Relaxed structures from a DFT study of Ge on Al's site at the intrinsic stacking fault on (111) in AlP (F-43m)

They can include metastable forms, forms that only their symmetry keeps from distorting, and reference structures, such as a clean host or a free molecule. Many lattices were held, and may come from another functional. Learned potentials proposed many of the starting structures, and made any amorphous part.

A periodic cell with the fault and a point defect at one site (95 Al, 1 Ge and 96 P atoms, charge +1), relaxed in r2SCAN:
192
Lattice="11.6084 -6.7021 0 0 13.4042 0 0 0 25.2968" pbc="T T T"
Al 9.689 -3.327 0.006
Al 3.884 -0.024 0.006
Al 1.921 3.375 0.006
Al 9.647 3.351 0.006
Al 7.726 6.678 0.006
Al 1.963 10.054 0.006
P 0.001 0 2.344
P 5.805 -3.351 2.359
P 9.669 -3.347 2.363
P 3.877 0.003 2.363
P 7.74 0 2.356
P 9.674 3.344 2.364
P 1.941 3.355 2.363
P 5.806 3.351 2.359
P 0.001 6.702 2.359
P 3.87 6.702 2.357
P 7.734 6.705 2.364
P 1.936 10.047 2.363
Al 1.962 -1.132 3.148
Al 0.001 2.265 3.148
Al 9.648 5.57 3.148
Al 7.734 -4.465 3.16
Al 5.812 -1.12 3.157
Al 9.674 -1.109 3.157
Al 3.876 2.238 3.16
Al 7.734 2.229 3.158
Al 1.937 5.593 3.157
Al 5.798 5.582 3.157
Al 0.001 8.93 3.16
Al 3.877 8.932 3.157
P 7.738 -4.467 5.521
P 1.927 -1.112 5.509
P 5.804 -1.115 5.52
P 9.674 -1.118 5.52
P 0.001 2.225 5.509
P 3.872 2.236 5.521
P 7.741 2.234 5.52
P 1.936 5.585 5.52
P 5.806 5.587 5.52
P 9.682 5.59 5.509
P 0.001 8.935 5.521
P 3.869 8.937 5.52
Al 9.671 -5.583 6.311
Al 3.868 -2.232 6.307
Al 7.738 -2.232 6.314
Al 1.938 1.119 6.311
Al 5.806 1.118 6.314
Al 9.674 1.116 6.314
Al 0.001 4.467 6.307
Al 3.872 4.47 6.314
Al 7.741 4.47 6.307
Al 1.936 7.818 6.314
Al 5.803 7.82 6.314
Al 0.001 11.167 6.311
P 9.674 -5.584 8.675
P 3.866 -2.231 8.672
P 7.738 -2.233 8.678
P 1.934 1.118 8.675
P 5.805 1.118 8.678
P 9.674 1.117 8.678
P 0 4.465 8.672
P 3.87 4.469 8.678
P 7.742 4.471 8.673
P 1.935 7.82 8.678
P 5.804 7.821 8.678
P 0 11.172 8.675
Al 9.673 -3.35 9.473
Al 5.802 -3.349 9.471
Al 0 0.001 9.473
Al 3.869 0.001 9.473
Al 7.739 0.001 9.474
Al 1.935 3.352 9.473
Al 5.806 3.353 9.471
Al 9.674 3.352 9.473
Al 0 6.701 9.471
Al 3.869 6.703 9.474
Al 7.739 6.704 9.473
Al 1.934 10.054 9.473
P 5.802 -3.349 11.846
P 9.673 -3.35 11.848
P -0.001 0.001 11.847
P 3.868 0.001 11.848
P 7.738 0.001 11.848
P 1.934 3.352 11.848
P 5.804 3.353 11.846
P 9.673 3.353 11.848
P -0.001 6.702 11.846
P 3.869 6.704 11.848
P 7.738 6.703 11.848
P 1.934 10.055 11.848
Al 9.673 -5.584 12.639
Al 3.869 -2.233 12.641
Al 7.738 -2.233 12.639
Al 1.934 1.118 12.639
Al 5.803 1.119 12.639
Al 9.673 1.118 12.639
Al -0.001 4.47 12.641
Al 3.869 4.469 12.639
Al 7.738 4.469 12.641
Al 1.933 7.82 12.639
Al 5.803 7.821 12.639
Al -0.001 11.172 12.639
P 9.672 -5.583 15.018
P 3.87 -2.233 15.02
P 7.738 -2.233 15.017
P 11.607 -2.231 15.02
P 1.934 1.119 15.017
P 5.803 1.118 15.017
P 9.673 1.119 15.017
P 3.868 4.469 15.017
P 7.736 4.469 15.02
P 11.607 4.469 15.018
P 1.933 7.821 15.017
P 5.803 7.821 15.017
Al 11.607 -6.701 15.798
Al 5.805 -3.351 15.803
Al 9.672 -3.349 15.8
Al 3.869 0.002 15.8
Al 7.738 0.001 15.799
Al 1.934 3.353 15.8
Al 5.801 3.351 15.803
Al 9.672 3.352 15.8
Al -0.001 6.706 15.803
Al 3.868 6.704 15.799
Al 7.737 6.704 15.8
Al 1.934 10.054 15.8
P 5.808 -3.353 18.178
P 9.672 -3.348 18.175
P -0.001 0.001 18.173
P 3.87 0.001 18.175
P 7.738 0.001 18.173
P 5.799 3.35 18.178
P 1.934 3.354 18.175
P 9.672 3.351 18.175
P -0.001 6.708 18.178
P 3.869 6.703 18.173
P 7.736 6.703 18.175
P 1.935 10.053 18.175
Al 1.935 -1.117 18.949
Al -0.001 2.236 18.949
Al 9.672 5.585 18.949
Al 7.743 -4.47 18.963
Al 5.806 -1.118 18.957
Al 9.673 -1.113 18.957
Al 3.864 2.232 18.963
Al 7.736 2.234 18.957
Al 1.934 5.589 18.957
Al 5.801 5.584 18.957
Al -0.001 8.942 18.963
Al 3.871 8.936 18.957
P 7.745 -4.471 21.347
P 1.941 -1.12 21.329
P 5.808 -1.119 21.333
P 9.674 -1.112 21.333
P 0 2.242 21.33
P 3.863 2.231 21.346
P 7.735 2.232 21.333
P 1.934 5.59 21.333
P 5.8 5.583 21.333
P 9.667 5.582 21.33
P 0 8.944 21.346
P 3.874 8.934 21.333
Al 9.687 -5.593 22.096
Al 3.878 -2.239 22.115
Al 7.744 -2.232 22.119
Al 1.921 1.11 22.096
Al 5.803 1.112 22.119
Al 9.67 1.121 22.119
Al 0 4.478 22.115
Al 3.864 4.47 22.119
Al 7.73 4.463 22.115
Al 1.938 7.823 22.119
Al 5.806 7.814 22.119
Al 0 11.186 22.096
P 9.687 -5.592 24.501
P 3.879 -2.239 24.489
P 7.747 -2.242 24.492
P 1.923 1.11 24.501
P 5.795 1.114 24.492
P 9.677 1.128 24.492
P 0.001 4.478 24.489
P 3.862 4.461 24.492
P 7.731 4.463 24.489
P 1.933 7.83 24.492
P 5.815 7.816 24.492
P 0.001 11.185 24.501
Al 5.814 -3.356 25.291
Ge 0.001 0 25.288
Al 7.74 0 25.288
Al 5.796 3.346 25.291
Al 0.001 6.713 25.291
Al 3.87 6.702 25.288
